Relaxed point defects in Li3Te2B3O12 (Ia-3d)

Each is one defect in a periodic cell, named by the atoms that it adds and removes. Nearby atoms may have rearranged, and its site needn't be the most stable one. Unless it was free, the lattice is the bulk crystal's, which may come from another functional.

One O vacancy (B12Li12O47Te8), relaxed in r2SCAN:
79
Lattice="5.5719 5.5719 -5.5719 5.5719 5.5719 5.5719 5.5719 -5.5719 5.5719" pbc="T T T"
O 6.56 3.345 -3.212
Te 2.798 2.792 -2.765
Te 8.337 2.793 -2.769
Li 6.901 5.677 -2.523
O 8.792 4.555 -2.216
O 5.128 5.075 -1.62
Li 5.491 3.018 -1.267
O 7.821 2.363 -0.985
O 3.331 3.2 -0.991
O 8.86 7.958 -0.94
O 7.346 6.022 -0.554
O 10.568 3.776 -0.461
Te 5.586 0.033 0.014
B 8.362 1.411 0.024
Li 8.246 4.209 -0.025
Te 11.119 5.552 -0.008
B 8.316 6.921 0.008
Te 11.14 0.013 0.064
Li 2.842 1.411 0.087
O 10.615 9.363 0.397
O 1.789 -0.414 0.52
O 5.014 1.784 0.477
O 6.14 3.793 0.525
O 7.364 0.458 0.575
O 9.36 5.967 0.571
O 8.921 2.36 1.029
B 5.608 2.818 1.429
Li 11.207 2.837 1.405
B 11.151 8.346 1.392
O 5.147 -0.546 1.798
O 11.594 5.019 1.77
O 10.738 0.515 1.855
O 8.817 -1.017 2.274
O 3.199 1 2.267
O 7.974 4.6 2.339
O 10.123 7.797 2.325
O 6.604 2.243 2.412
O 4.572 3.328 2.432
B 4.165 0.004 2.799
Li 6.975 0.007 2.821
Te 8.394 2.754 2.815
Te 13.926 2.784 2.814
Li 9.878 5.58 2.753
B 12.531 5.58 2.791
B 9.79 -0.014 2.902
O 6.577 -2.294 3.22
O 12.144 2.265 3.223
O 10.146 3.402 3.171
B 7.293 5.457 3.186
O 13.499 4.579 3.341
O 8.778 0.989 3.37
O 8.027 6.583 3.489
O 6.053 5.158 3.724
O 5.101 0.578 3.807
O 11.568 6.127 3.795
B 5.557 -2.812 4.177
Li 5.525 2.689 4.192
B 11.123 2.824 4.178
O 7.812 3.238 4.574
O 7.288 -0.479 4.975
O 10.513 1.896 5.049
O 14.947 5.998 5.039
O 9.393 5.114 5.058
O 6.093 -3.793 5.177
O 11.74 3.841 5.154
Li 13.872 4.2 5.519
B 8.317 -1.415 5.601
Li 8.339 1.351 5.571
B 8.377 4.171 5.596
Te 11.093 0.134 5.815
O 6.116 1.764 6.003
O 9.237 -0.497 6.163
O 7.776 -2.412 6.597
O 8.899 3.223 6.607
O 13.279 2.206 6.683
Li 11.037 2.978 6.924
O 7.907 1.023 7.823
Li 9.608 -0.003 8.442
O 10.14 2.191 8.75
